Relaxed structures from a DFT study of the reaction O-H* + GaMe3 → O-GaMe2* + CH4 (first ligand exchange) on hydroxylated monoclinic ZrO2(-111), with 4.5 bridging OH per nm²

They can include metastable forms and reference structures, such as a clean host or a free molecule. Learned potentials proposed many of the starting structures, and made any amorphous part.

A slab (C3GaH21O78Zr36), relaxed in r2SCAN+rVV10 with the first 45 atoms held:
139
Lattice="11.9703 0 0 -4.9808 11.1149 0 0 0 27.5" pbc="T T F"
H 0.136 2.003 6.001
H 6.455 5.707 6.001
H 0.808 9.414 6
H 7.439 2.711 6.131
H 1.79 6.416 6.131
H -3.862 10.115 6.135
O -0.314 2.757 6.399
O 6.005 6.461 6.4
O 0.357 10.167 6.4
O 7.946 3.331 6.665
O 2.297 7.037 6.664
O -3.355 10.739 6.665
O 10.665 0.424 7.316
O 5.014 4.129 7.315
O -0.636 7.834 7.316
O 4.149 0.677 7.63
O 8.146 0.699 7.563
Zr 9.684 2.355 7.648
O -1.501 4.382 7.631
O 2.496 4.404 7.561
Zr 4.033 6.059 7.648
O -3.155 8.109 7.562
O 4.819 8.087 7.63
Zr -1.617 9.764 7.647
Zr 3.741 2.632 8.046
Zr -1.91 6.337 8.046
Zr 4.411 10.042 8.046
Zr 6.226 0.108 8.101
Zr 0.575 3.813 8.1
Zr 6.894 7.518 8.101
O 1.751 2.014 8.175
O 8.07 5.719 8.178
O 2.42 9.424 8.178
Zr 0.501 0.4 8.405
Zr 6.821 4.106 8.405
Zr 1.17 7.811 8.405
O 5.89 2.14 8.743
O 0.24 5.845 8.743
O 6.559 9.55 8.743
O -0.659 2.231 9.026
O 5.661 5.936 9.027
O 0.01 9.641 9.027
O 8.57 3.07 9.241
O 2.919 6.775 9.241
O -2.731 10.48 9.241
O 3.793 3.008 9.983
O -1.86 6.705 9.996
O 4.473 10.43 9.992
O 6.685 0.187 10.31
O 1.027 3.903 10.308
O 7.355 7.6 10.331
O 0.24 0.312 10.543
O 6.569 4.023 10.543
O 0.91 7.723 10.546
Zr 5.562 2.026 10.838
Zr -0.095 5.737 10.848
Zr 6.223 9.447 10.87
O 4.25 0.466 11.034
O -1.41 4.167 11.036
O 4.918 7.881 11.026
Zr -0.273 2.332 11.139
Zr 6.041 6.044 11.169
Zr 0.391 9.745 11.167
Zr 8.614 3.548 11.279
Zr 2.968 7.264 11.259
Zr -2.68 10.954 11.256
O 9.751 1.734 11.442
O 4.086 5.443 11.395
O -1.566 9.126 11.4
Zr 8.436 0.155 11.586
Zr 2.777 3.876 11.574
Zr -2.878 7.561 11.603
O 1.789 1.871 11.861
O 8.095 5.56 11.914
O 2.456 9.289 11.883
O 7.292 1.984 12.094
O 1.649 5.699 12.109
O -3.997 9.4 12.119
O 4.574 2.959 12.415
O -1.103 6.593 12.458
O 5.219 10.324 12.474
O -0.188 2.87 13.158
O 6.087 6.499 13.198
O 0.425 10.169 13.185
O 3.333 7.355 13.389
O -2.313 11.063 13.391
O 8.911 3.634 13.475
O 8.121 0.055 13.693
O 2.454 3.745 13.671
O -3.221 7.441 13.709
Zr 1.562 1.759 14.005
Zr 2.175 9.179 14.023
Zr 7.823 5.476 14.063
O 0.241 0.201 14.235
Zr 7.711 2.014 14.348
Zr 2.145 5.792 14.329
O 0.94 7.577 14.309
Zr -3.571 9.485 14.337
Zr 4.578 3.244 14.365
Zr -1.058 6.962 14.402
Zr 5.246 10.725 14.45
O 5.705 1.425 14.596
O 6.614 3.841 14.571
Zr -1.228 3.572 14.705
O 4.185 5.217 14.795
Zr 4.968 7.278 14.778
O -1.475 8.909 14.799
O 6.467 8.918 14.78
Zr -0.694 10.938 14.771
O 9.786 1.678 14.893
O 0.218 5.192 14.853
O 3.299 1.779 15.147
O -2.317 5.408 15.091
O 3.975 9.18 15.084
O 0.465 2.549 15.707
O 1.089 10.043 15.745
O 6.683 6.338 15.769
O 3.043 6.858 16.033
O -2.687 10.547 16.01
H 1.659 10.7 16.174
H 0.978 3.105 16.301
H 1.833 0.166 16.433
O 7.669 1.564 16.441
H 6.452 5.606 16.351
H 2.595 7.608 16.442
H 11.127 0.437 16.727
H 6.811 1.683 16.86
H 4.787 10.357 16.938
H 9.209 4.04 17.048
H -1.098 3.398 17.261
C 10.33 0.071 17.388
C 9.852 3.408 17.669
Ga 9.11 1.569 17.889
H 5.849 10.741 18.253
H 9.939 3.94 18.621
H 7.376 0.317 19.348
C 7.908 1.269 19.432
H 7.162 2.064 19.53
H 8.467 1.241 20.371

A slab (C3GaH21O78Zr36), relaxed in r2SCAN+rVV10 with the first 45 atoms held:
139
Lattice="11.9703 0 0 -4.9808 11.1149 0 0 0 27.5" pbc="T T F"
H 0.136 2.003 6.001
H 6.455 5.707 6.001
H 0.808 9.414 6
H 7.439 2.711 6.131
H 1.79 6.416 6.131
H -3.862 10.115 6.135
O -0.314 2.757 6.399
O 6.005 6.461 6.4
O 0.357 10.167 6.4
O 7.946 3.331 6.665
O 2.297 7.037 6.664
O -3.355 10.739 6.665
O 10.665 0.424 7.316
O 5.014 4.129 7.315
O -0.636 7.834 7.316
O 4.149 0.677 7.63
O 8.146 0.699 7.563
Zr 9.684 2.355 7.648
O -1.501 4.382 7.631
O 2.496 4.404 7.561
Zr 4.033 6.059 7.648
O -3.155 8.109 7.562
O 4.819 8.087 7.63
Zr -1.617 9.764 7.647
Zr 3.741 2.632 8.046
Zr -1.91 6.337 8.046
Zr 4.411 10.042 8.046
Zr 6.226 0.108 8.101
Zr 0.575 3.813 8.1
Zr 6.894 7.518 8.101
O 1.751 2.014 8.175
O 8.07 5.719 8.178
O 2.42 9.424 8.178
Zr 0.501 0.4 8.405
Zr 6.821 4.106 8.405
Zr 1.17 7.811 8.405
O 5.89 2.14 8.743
O 0.24 5.845 8.743
O 6.559 9.55 8.743
O -0.659 2.231 9.026
O 5.661 5.936 9.027
O 0.01 9.641 9.027
O 8.57 3.07 9.241
O 2.919 6.775 9.241
O -2.731 10.48 9.241
O 3.79 3.002 9.994
O -1.846 6.724 9.993
O 4.464 10.42 9.982
O 6.677 0.199 10.308
O 1.035 3.895 10.332
O 7.356 7.598 10.31
O 0.248 0.318 10.544
O 6.561 4.019 10.545
O 0.909 7.722 10.542
Zr 5.555 2.031 10.846
Zr 6.232 9.436 10.839
Zr -0.097 5.743 10.869
O 4.24 0.462 11.031
O -1.401 4.174 11.026
O 4.919 7.875 11.028
Zr 0.396 9.743 11.141
Zr -0.28 2.338 11.171
Zr 6.041 6.041 11.167
Zr 8.618 3.56 11.258
Zr 2.972 7.253 11.254
Zr -2.685 10.957 11.28
O 9.736 1.737 11.396
O 4.084 5.423 11.403
O -1.548 9.142 11.443
Zr 8.427 0.171 11.571
Zr 2.772 3.856 11.601
Zr -2.863 7.563 11.588
O 1.775 1.855 11.915
O 8.107 5.586 11.882
O 2.458 9.283 11.858
O 7.298 1.996 12.107
O 1.653 5.699 12.116
O -4.005 9.392 12.092
O 5.233 10.357 12.415
O 4.544 2.886 12.455
O -1.1 6.611 12.478
O -0.24 2.789 13.207
O 6.077 6.469 13.185
O 0.484 10.287 13.159
O 8.98 3.654 13.386
O 3.346 7.365 13.388
O -2.369 11.045 13.476
O 8.101 0.043 13.67
O 2.43 3.745 13.706
O -3.178 7.465 13.697
Zr 7.83 5.474 14.022
Zr 2.236 9.175 14.003
Zr 1.501 1.764 14.062
O 0.911 7.618 14.214
Zr 7.791 2.091 14.321
O 6.586 3.877 14.301
Zr 2.085 5.792 14.325
Zr -3.588 9.426 14.344
Zr 4.589 3.262 14.397
Zr 5.249 10.662 14.364
O 0.288 0.136 14.491
Zr -1.066 7.023 14.454
O 6.378 8.84 14.609
Zr -0.558 10.986 14.707
O 5.859 1.492 14.847
O 9.831 1.524 14.775
Zr -1.355 3.56 14.79
O 0.168 5.231 14.837
O 4.175 5.209 14.804
Zr 4.962 7.24 14.771
O -1.51 9.085 14.893
O 3.323 1.719 15.103
O -2.334 5.464 15.077
O 3.97 9.191 15.147
O 6.745 6.339 15.746
O 1.137 9.958 15.706
O 0.376 2.621 15.767
O 8.682 3.151 16.028
O 2.953 6.848 16.008
H 7.309 7 16.176
H 1.652 10.504 16.307
H 0.875 3.189 16.361
H 8.233 3.898 16.44
H 2.491 7.583 16.426
O -3.628 9.007 16.442
H -0.176 7.846 16.737
H -1.552 6.668 16.933
H 7.487 9.142 16.861
H 2.902 0.342 17.043
H -0.413 10.818 17.263
C -0.982 7.487 17.39
C -1.434 10.83 17.667
Ga -2.188 8.998 17.89
H -0.494 7.034 18.258
H 3.629 0.251 18.616
H 8.041 7.756 19.35
C -3.39 8.704 19.435
H -4.128 9.505 19.536
H -2.828 8.669 20.372

A slab (C3GaH21O78Zr36), relaxed in r2SCAN+rVV10 with the first 45 atoms held:
139
Lattice="11.9703 0 0 -4.9808 11.1149 0 0 0 27.5" pbc="T T F"
H 0.136 2.003 6.001
H 6.455 5.707 6.001
H 0.808 9.414 6
H 7.439 2.711 6.131
H 1.79 6.416 6.131
H -3.862 10.115 6.135
O -0.314 2.757 6.399
O 6.005 6.461 6.4
O 0.357 10.167 6.4
O 7.946 3.331 6.665
O 2.297 7.037 6.664
O -3.355 10.739 6.665
O 10.665 0.424 7.316
O 5.014 4.129 7.315
O -0.636 7.834 7.316
O 4.149 0.677 7.63
O 8.146 0.699 7.563
Zr 9.684 2.355 7.648
O -1.501 4.382 7.631
O 2.496 4.404 7.561
Zr 4.033 6.059 7.648
O -3.155 8.109 7.562
O 4.819 8.087 7.63
Zr -1.617 9.764 7.647
Zr 3.741 2.632 8.046
Zr -1.91 6.337 8.046
Zr 4.411 10.042 8.046
Zr 6.226 0.108 8.101
Zr 0.575 3.813 8.1
Zr 6.894 7.518 8.101
O 1.751 2.014 8.175
O 8.07 5.719 8.178
O 2.42 9.424 8.178
Zr 0.501 0.4 8.405
Zr 6.821 4.106 8.405
Zr 1.17 7.811 8.405
O 5.89 2.14 8.743
O 0.24 5.845 8.743
O 6.559 9.55 8.743
O -0.659 2.231 9.026
O 5.661 5.936 9.027
O 0.01 9.641 9.027
O 8.57 3.07 9.241
O 2.919 6.775 9.241
O -2.731 10.48 9.241
O 3.792 2.994 9.999
O -1.846 6.725 9.985
O 4.458 10.424 9.987
O 6.683 0.201 10.315
O 1.04 3.889 10.328
O 7.344 7.598 10.305
O 0.247 0.323 10.543
O 6.562 4.017 10.547
O 0.912 7.719 10.541
Zr 5.559 2.029 10.85
Zr -0.088 5.733 10.856
Zr 6.217 9.446 10.851
O 4.244 0.462 11.038
O -1.401 4.178 11.017
O 4.915 7.874 11.045
Zr 0.401 9.74 11.127
Zr -0.278 2.338 11.177
Zr 6.04 6.039 11.167
Zr 8.62 3.569 11.258
Zr 2.97 7.244 11.259
Zr -2.687 10.955 11.279
O 9.737 1.749 11.404
O 4.082 5.416 11.399
O -1.546 9.14 11.436
Zr 8.439 0.171 11.596
Zr 2.775 3.848 11.609
Zr -2.878 7.572 11.563
O 1.781 1.847 11.924
O 8.103 5.597 11.879
O 2.458 9.277 11.869
O 7.307 2.003 12.12
O 1.648 5.685 12.121
O -4.01 9.397 12.071
O -1.102 6.616 12.448
O 5.228 10.374 12.436
O 4.555 2.884 12.466
O 0.476 10.262 13.145
O -0.213 2.83 13.197
O 6.071 6.447 13.188
O 8.981 3.699 13.392
O 3.32 7.338 13.39
O -2.375 11.011 13.474
O 8.083 0.035 13.698
O 2.442 3.729 13.717
O -3.17 7.482 13.669
Zr 7.821 5.497 14.039
Zr 2.223 9.164 14.01
Zr 1.504 1.764 14.072
Zr 7.799 2.105 14.319
O 6.595 3.883 14.346
Zr 2.089 5.774 14.34
O 0.908 7.615 14.26
Zr -3.633 9.424 14.347
Zr 4.593 3.245 14.413
Zr -1.073 7.021 14.391
Zr 5.231 10.66 14.418
O 0.285 0.14 14.488
O 6.359 8.835 14.528
O 9.834 1.553 14.693
Zr -0.556 10.966 14.671
O 5.864 1.482 14.838
Zr -1.349 3.59 14.775
O 0.14 5.238 14.782
O 4.179 5.196 14.8
Zr 4.953 7.228 14.774
O -1.513 9.067 15.002
O 3.332 1.672 15.119
O -2.337 5.521 15.117
O 3.948 9.151 15.126
O 6.739 6.388 15.746
O 1.091 9.979 15.733
O 0.379 2.648 15.751
O 8.737 3.149 16.031
O 2.967 6.825 16.017
H 7.254 7.081 16.197
H 1.616 10.582 16.27
H 2.521 7.57 16.436
O -3.729 8.978 16.433
H 0.283 2.037 16.49
H 8.302 3.888 16.471
H 10.841 0.473 16.678
H -2.804 8.857 16.686
H 5.132 9.958 16.953
H 2.151 0.788 17.312
C 5.753 10.753 17.38
Ga -4.484 10.017 18.045
H 10.15 0.043 18.211
C 1.995 0.195 18.219
H -2.047 10.787 18.431
H 1.84 0.902 19.038
H 6.63 7.772 18.982
C 7.318 8.541 19.342
H 8.282 8.061 19.533
H 6.936 8.893 20.303

A slab (C3GaH21O78Zr36), relaxed in r2SCAN+rVV10 with the first 45 atoms held:
139
Lattice="11.9703 0 0 -4.9808 11.1149 0 0 0 27.5" pbc="T T F"
H 0.136 2.003 6.001
H 6.455 5.707 6.001
H 0.808 9.414 6
H 7.439 2.71 6.131
H 1.79 6.416 6.131
H -3.862 10.115 6.135
O -0.314 2.757 6.399
O 6.005 6.461 6.4
O 0.357 10.167 6.4
O 7.946 3.331 6.665
O 2.297 7.037 6.664
O -3.355 10.739 6.665
O 10.665 0.424 7.316
O 5.014 4.129 7.315
O -0.636 7.834 7.316
O 4.15 0.677 7.63
O 8.146 0.699 7.563
Zr 9.684 2.355 7.648
O -1.501 4.382 7.631
O 2.496 4.404 7.561
Zr 4.033 6.059 7.648
O -3.154 8.109 7.562
O 4.819 8.087 7.63
Zr -1.617 9.764 7.648
Zr 3.741 2.632 8.046
Zr -1.91 6.337 8.046
Zr 4.411 10.042 8.046
Zr 6.226 0.108 8.101
Zr 0.575 3.813 8.1
Zr 6.894 7.518 8.101
O 1.75 2.014 8.175
O 8.07 5.719 8.178
O 2.42 9.424 8.178
Zr 0.501 0.4 8.405
Zr 6.821 4.106 8.405
Zr 1.17 7.811 8.405
O 5.89 2.14 8.743
O 0.24 5.845 8.743
O 6.559 9.55 8.743
O -0.659 2.231 9.026
O 5.661 5.936 9.027
O 0.01 9.641 9.027
O 8.57 3.07 9.241
O 2.919 6.775 9.241
O -2.731 10.48 9.24
O 3.79 3.001 9.994
O -1.847 6.724 9.993
O 4.464 10.42 9.981
O 6.676 0.198 10.307
O 1.035 3.895 10.332
O 7.356 7.597 10.31
O 0.248 0.317 10.543
O 6.561 4.019 10.545
O 0.909 7.723 10.542
Zr 5.555 2.031 10.846
Zr 6.232 9.436 10.839
Zr -0.097 5.743 10.869
O 4.24 0.462 11.033
O -1.401 4.174 11.027
O 4.92 7.875 11.029
Zr 0.396 9.743 11.142
Zr -0.28 2.338 11.172
Zr 6.041 6.041 11.167
Zr 8.618 3.56 11.258
Zr 2.972 7.253 11.253
Zr -2.685 10.957 11.28
O 9.736 1.737 11.396
O 4.084 5.423 11.403
O -1.548 9.142 11.442
Zr 8.427 0.171 11.571
Zr 2.772 3.857 11.601
Zr -2.863 7.563 11.588
O 1.775 1.854 11.915
O 8.107 5.586 11.882
O 2.457 9.283 11.857
O 7.298 1.995 12.106
O 1.653 5.699 12.117
O -4.005 9.392 12.092
O 5.233 10.357 12.414
O 4.544 2.887 12.454
O -1.099 6.612 12.478
O -0.24 2.789 13.206
O 6.077 6.469 13.184
O 0.482 10.284 13.16
O 8.979 3.652 13.385
O 3.346 7.365 13.387
O -2.37 11.043 13.477
O 8.1 0.043 13.668
O 2.429 3.745 13.704
O -3.179 7.464 13.696
Zr 7.828 5.474 14.021
Zr 2.235 9.176 14.003
Zr 1.499 1.763 14.061
O 0.913 7.617 14.219
Zr 7.79 2.09 14.32
O 6.586 3.876 14.303
Zr 2.086 5.792 14.324
Zr -3.587 9.424 14.344
Zr 4.588 3.262 14.396
Zr 5.249 10.662 14.363
O 0.288 0.136 14.491
Zr -1.065 7.022 14.455
O 6.376 8.839 14.605
Zr -0.559 10.985 14.71
O 5.858 1.491 14.849
O 9.83 1.523 14.774
Zr -1.356 3.559 14.79
O 0.167 5.23 14.836
O 4.174 5.208 14.802
Zr 4.96 7.241 14.772
O -1.51 9.083 14.897
O 3.322 1.72 15.101
O -2.334 5.463 15.075
O 3.97 9.192 15.146
O 6.744 6.34 15.745
O 1.139 9.959 15.705
O 0.374 2.622 15.766
O 8.683 3.151 16.028
O 2.963 6.849 16.008
H 7.308 7.002 16.174
H 1.652 10.508 16.305
H 0.872 3.186 16.365
H 8.235 3.898 16.441
H 2.505 7.585 16.429
O -3.631 9.002 16.44
H -0.183 7.839 16.75
H -1.569 6.669 16.927
H 7.482 9.144 16.855
H 2.923 0.309 16.984
H -0.399 10.781 17.266
C -0.995 7.48 17.395
C -1.428 10.819 17.646
Ga -2.196 8.996 17.894
H -0.517 7.014 18.262
H 3.611 0.278 18.575
H 8.043 7.763 19.376
C -3.399 8.718 19.44
H -4.146 9.513 19.521
H -2.839 8.713 20.378

A slab (C2GaH17O78Zr36), relaxed in r2SCAN+rVV10 with the first 45 atoms held:
134
Lattice="11.9703 0 0 -4.9808 11.1149 0 0 0 27.5" pbc="T T F"
H 0.136 2.003 6.001
H 6.455 5.707 6.001
H 0.808 9.414 6
H 7.439 2.711 6.131
H 1.79 6.416 6.131
H -3.862 10.115 6.135
O -0.314 2.757 6.399
O 6.005 6.461 6.4
O 0.357 10.167 6.4
O 7.946 3.331 6.665
O 2.297 7.037 6.664
O -3.355 10.739 6.665
O 10.665 0.424 7.316
O 5.014 4.129 7.315
O -0.636 7.834 7.316
O 4.149 0.677 7.63
O 8.146 0.699 7.563
Zr 9.684 2.355 7.648
O -1.501 4.382 7.631
O 2.496 4.404 7.561
Zr 4.033 6.059 7.648
O -3.155 8.109 7.562
O 4.819 8.087 7.63
Zr -1.617 9.764 7.647
Zr 3.741 2.632 8.046
Zr -1.91 6.337 8.046
Zr 4.411 10.042 8.046
Zr 6.226 0.108 8.101
Zr 0.575 3.813 8.1
Zr 6.894 7.518 8.101
O 1.751 2.014 8.175
O 8.07 5.719 8.178
O 2.42 9.424 8.178
Zr 0.501 0.4 8.405
Zr 6.821 4.106 8.405
Zr 1.17 7.811 8.405
O 5.89 2.14 8.743
O 0.24 5.845 8.743
O 6.559 9.55 8.743
O -0.659 2.231 9.026
O 5.661 5.936 9.027
O 0.01 9.641 9.027
O 8.57 3.07 9.241
O 2.919 6.775 9.241
O -2.731 10.48 9.241
O 3.785 3.015 9.977
O -1.861 6.697 10
O 4.474 10.431 9.99
O 6.676 0.173 10.302
O 1.025 3.905 10.307
O 7.36 7.591 10.334
O 0.244 0.31 10.541
O 6.568 4.032 10.539
O 0.914 7.726 10.547
Zr 5.561 2.027 10.837
Zr -0.097 5.735 10.847
Zr 6.229 9.441 10.857
O 4.249 0.464 11.047
O 4.921 7.882 11.024
Zr -0.27 2.329 11.133
O -1.407 4.165 11.06
Zr 6.041 6.038 11.174
Zr 0.391 9.744 11.171
Zr 8.609 3.531 11.293
Zr 2.969 7.275 11.259
Zr -2.677 10.953 11.257
O 9.765 1.728 11.447
O 4.081 5.455 11.399
O -1.571 9.122 11.399
Zr 8.425 0.169 11.582
Zr 2.775 3.883 11.569
Zr -2.876 7.555 11.608
O 1.787 1.87 11.868
O 8.103 5.54 11.936
O 2.46 9.301 11.895
O 7.294 1.982 12.032
O 1.646 5.708 12.114
O -3.996 9.397 12.123
O 4.557 2.983 12.396
O -1.093 6.6 12.464
O 5.23 10.314 12.455
O -0.185 2.856 13.16
O 6.093 6.502 13.2
O 0.416 10.133 13.193
O 3.326 7.37 13.393
O -2.313 11.064 13.396
O 8.916 3.585 13.531
O 8.158 0.081 13.691
O 2.442 3.749 13.673
O -3.216 7.436 13.714
Zr 1.558 1.76 14.016
Zr 2.171 9.206 14.039
Zr 7.821 5.457 14.075
O 0.258 0.189 14.264
Zr 4.55 3.252 14.35
Zr 2.153 5.81 14.323
Zr -3.55 9.481 14.335
Zr -1.059 6.971 14.406
O 0.948 7.593 14.366
Zr 5.27 10.68 14.404
O 5.643 1.419 14.45
Zr 7.618 1.996 14.462
O 6.569 3.86 14.544
Zr -1.201 3.602 14.685
O 0.213 5.196 14.84
O 4.171 5.233 14.778
Zr 4.969 7.273 14.781
O -1.476 8.911 14.806
O 6.477 8.912 14.778
Zr -0.699 10.947 14.782
O 9.913 1.635 15.022
O -2.315 5.416 15.114
O 3.992 9.185 15.092
O 3.283 1.788 15.164
O 0.456 2.581 15.731
O 1.114 10.139 15.743
O 6.676 6.331 15.777
O 3.063 6.86 16.045
O -2.671 10.548 16.021
H 1.636 10.856 16.157
H 0.982 3.16 16.291
H 1.862 0.182 16.43
O 7.651 1.58 16.365
H 6.443 5.598 16.358
H 2.619 7.613 16.453
Ga 9.417 1.566 16.958
H 9.915 4.196 17.107
H 6.002 10.583 17.064
H 4.361 10.163 17.576
C 5.117 10.947 17.604
C 9.968 3.3 17.738
H -1.002 3.243 18.17
H 9.265 3.511 18.549
H 5.449 11.067 18.638

A slab (C2GaH17O78Zr36), relaxed in r2SCAN+rVV10 with the first 45 atoms held:
134
Lattice="11.9703 0 0 -4.9808 11.1149 0 0 0 27.5" pbc="T T F"
H 0.136 2.003 6.001
H 6.455 5.707 6.001
H 0.808 9.414 6
H 7.439 2.711 6.131
H 1.79 6.416 6.131
H -3.862 10.115 6.135
O -0.314 2.757 6.399
O 6.005 6.461 6.4
O 0.357 10.167 6.4
O 7.946 3.331 6.665
O 2.297 7.037 6.664
O -3.355 10.739 6.665
O 10.665 0.424 7.316
O 5.014 4.129 7.315
O -0.636 7.834 7.316
O 4.149 0.677 7.63
O 8.146 0.699 7.563
Zr 9.684 2.355 7.648
O -1.501 4.382 7.631
O 2.496 4.404 7.561
Zr 4.033 6.059 7.648
O -3.155 8.109 7.562
O 4.819 8.087 7.63
Zr -1.617 9.764 7.647
Zr 3.741 2.632 8.046
Zr -1.91 6.337 8.046
Zr 4.411 10.042 8.046
Zr 6.226 0.108 8.101
Zr 0.575 3.813 8.1
Zr 6.894 7.518 8.101
O 1.751 2.014 8.175
O 8.07 5.719 8.178
O 2.42 9.424 8.178
Zr 0.501 0.4 8.405
Zr 6.821 4.106 8.405
Zr 1.17 7.811 8.405
O 5.89 2.14 8.743
O 0.24 5.845 8.743
O 6.559 9.55 8.743
O -0.659 2.231 9.026
O 5.661 5.936 9.027
O 0.01 9.641 9.027
O 8.57 3.07 9.241
O 2.919 6.775 9.241
O -2.731 10.48 9.241
O 3.792 2.999 9.996
O -1.846 6.728 9.987
O 4.456 10.424 9.981
O 6.678 0.201 10.303
O 1.039 3.881 10.333
O 7.348 7.592 10.305
O 0.251 0.324 10.541
O 6.564 4.021 10.547
O 0.911 7.72 10.54
Zr 5.556 2.028 10.845
Zr 6.228 9.443 10.843
Zr -0.09 5.73 10.851
O 4.239 0.463 11.038
O -1.398 4.17 11.022
O 4.919 7.879 11.042
Zr 0.409 9.736 11.125
Zr -0.283 2.327 11.179
Zr 6.038 6.04 11.168
Zr 8.619 3.566 11.259
Zr 2.969 7.269 11.267
Zr -2.684 10.941 11.29
O 9.73 1.746 11.4
O 4.078 5.425 11.409
O -1.531 9.134 11.457
Zr 8.419 0.167 11.581
Zr 2.775 3.855 11.598
Zr -2.877 7.575 11.574
O 1.787 1.828 11.944
O 8.107 5.597 11.893
O 2.449 9.288 11.879
O 7.299 2.003 12.114
O 1.651 5.697 12.109
O -4.002 9.396 12.061
O -1.112 6.581 12.446
O 5.225 10.394 12.403
O 4.552 2.896 12.456
O 0.505 10.33 13.119
O -0.231 2.783 13.212
O 6.068 6.439 13.185
O 8.978 3.673 13.397
O 3.329 7.374 13.399
O -2.352 10.977 13.541
O 8.096 0.053 13.689
O 2.435 3.75 13.701
O -3.137 7.496 13.688
Zr 7.813 5.506 14.043
Zr 1.502 1.749 14.079
Zr 2.187 9.214 14.089
O 0.901 7.594 14.194
Zr 7.812 2.111 14.325
Zr 2.102 5.798 14.301
Zr 4.584 3.294 14.391
O 6.598 3.902 14.364
Zr -1.059 6.963 14.387
O 6.345 8.835 14.43
Zr -3.648 9.405 14.438
Zr 5.232 10.664 14.36
O 0.276 0.141 14.505
Zr -0.485 11.072 14.644
O 5.849 1.527 14.784
O 9.838 1.54 14.758
Zr -1.352 3.557 14.795
O 0.166 5.219 14.813
O 4.167 5.229 14.805
Zr 4.953 7.261 14.769
O 3.323 1.752 15.13
O -2.327 5.479 15.112
O -1.452 9.005 15.119
O 3.976 9.197 15.162
O 6.747 6.432 15.734
O 0.993 9.927 15.675
O 0.383 2.629 15.773
O 8.713 3.152 16.043
O 2.953 6.86 16.012
H 7.254 7.167 16.145
H 0.893 3.198 16.356
H 8.271 3.908 16.445
O -3.897 8.875 16.392
H 2.53 7.607 16.45
Ga -0.345 9.105 16.768
H 0.42 6.591 16.916
H -3.158 8.909 17.003
H 3.525 0.369 17.161
C -0.127 7.311 17.524
H -1.113 6.891 17.748
C -1.105 10.635 17.762
H -1.957 10.331 18.375
H -0.335 11.027 18.431
H 0.405 7.403 18.474

A slab (C2GaH17O78Zr36), relaxed in r2SCAN+rVV10 with the first 45 atoms held:
134
Lattice="11.9703 0 0 -4.9808 11.1149 0 0 0 27.5" pbc="T T F"
H 0.136 2.003 6.001
H 6.455 5.707 6.001
H 0.808 9.414 6
H 7.439 2.71 6.131
H 1.79 6.416 6.131
H -3.862 10.115 6.135
O -0.314 2.757 6.399
O 6.005 6.461 6.4
O 0.357 10.167 6.4
O 7.946 3.331 6.665
O 2.297 7.037 6.664
O -3.355 10.739 6.665
O 10.665 0.424 7.316
O 5.014 4.129 7.315
O -0.636 7.834 7.316
O 4.15 0.677 7.63
O 8.146 0.699 7.563
Zr 9.684 2.355 7.648
O -1.501 4.382 7.631
O 2.496 4.404 7.561
Zr 4.033 6.059 7.648
O -3.154 8.109 7.562
O 4.819 8.087 7.63
Zr -1.617 9.764 7.648
Zr 3.741 2.632 8.046
Zr -1.91 6.337 8.046
Zr 4.411 10.042 8.046
Zr 6.226 0.108 8.101
Zr 0.575 3.813 8.1
Zr 6.894 7.518 8.101
O 1.75 2.014 8.175
O 8.07 5.719 8.178
O 2.42 9.424 8.178
Zr 0.501 0.4 8.405
Zr 6.821 4.106 8.405
Zr 1.17 7.811 8.405
O 5.89 2.14 8.743
O 0.24 5.845 8.743
O 6.559 9.55 8.743
O -0.659 2.231 9.026
O 5.661 5.936 9.027
O 0.01 9.641 9.027
O 8.57 3.07 9.241
O 2.919 6.775 9.241
O -2.731 10.48 9.24
O 3.785 3.015 9.977
O -1.861 6.697 10
O 4.474 10.43 9.99
O 6.676 0.173 10.302
O 1.025 3.905 10.306
O 7.36 7.591 10.334
O 0.244 0.309 10.541
O 6.567 4.032 10.539
O 0.913 7.726 10.547
Zr 5.561 2.027 10.836
Zr -0.097 5.734 10.847
Zr 6.229 9.44 10.857
O 4.249 0.464 11.046
O 4.921 7.881 11.024
Zr -0.27 2.33 11.132
O -1.407 4.165 11.059
Zr 6.041 6.038 11.174
Zr 0.391 9.743 11.17
Zr 8.608 3.53 11.294
Zr 2.969 7.274 11.258
Zr -2.677 10.952 11.256
O 9.764 1.728 11.446
O 4.081 5.455 11.398
O -1.571 9.122 11.398
Zr 8.424 0.169 11.582
Zr 2.775 3.882 11.569
Zr -2.876 7.554 11.608
O 1.787 1.87 11.867
O 8.102 5.54 11.937
O 2.46 9.301 11.894
O 7.293 1.982 12.032
O 1.646 5.708 12.112
O -3.996 9.397 12.123
O 4.558 2.983 12.396
O -1.093 6.599 12.464
O 5.23 10.314 12.454
O -0.185 2.856 13.159
O 6.092 6.503 13.201
O 0.417 10.135 13.192
O 3.327 7.369 13.393
O -2.311 11.063 13.395
O 8.917 3.583 13.532
O 8.158 0.08 13.69
O 2.443 3.75 13.672
O -3.215 7.435 13.714
Zr 1.558 1.76 14.014
Zr 2.171 9.205 14.037
Zr 7.821 5.457 14.076
O 0.26 0.188 14.262
Zr 4.55 3.251 14.35
Zr 2.153 5.81 14.323
Zr -3.55 9.481 14.334
Zr -1.059 6.97 14.405
O 0.948 7.593 14.363
Zr 5.271 10.68 14.402
O 5.644 1.419 14.453
Zr 7.619 1.996 14.464
O 6.57 3.86 14.544
Zr -1.2 3.601 14.686
O 0.214 5.195 14.839
O 4.171 5.232 14.779
Zr 4.968 7.273 14.781
O -1.475 8.91 14.805
O 6.478 8.914 14.779
Zr -0.698 10.947 14.781
O 9.916 1.633 15.024
O -2.315 5.415 15.115
O 3.992 9.184 15.089
O 3.283 1.787 15.163
O 0.458 2.58 15.729
O 1.113 10.137 15.742
O 6.678 6.332 15.777
O 3.06 6.86 16.044
O -2.669 10.548 16.02
H 1.634 10.851 16.159
H 0.986 3.159 16.288
H 1.866 0.184 16.427
O 7.655 1.583 16.367
H 6.448 5.6 16.36
H 2.615 7.614 16.448
Ga 9.421 1.556 16.961
H 9.893 4.185 17.127
H 6.028 10.598 17.102
H 4.368 10.134 17.515
C 5.108 10.929 17.603
C 9.984 3.283 17.745
H -0.969 3.232 18.137
H 9.312 3.473 18.587
H 5.38 11.029 18.657
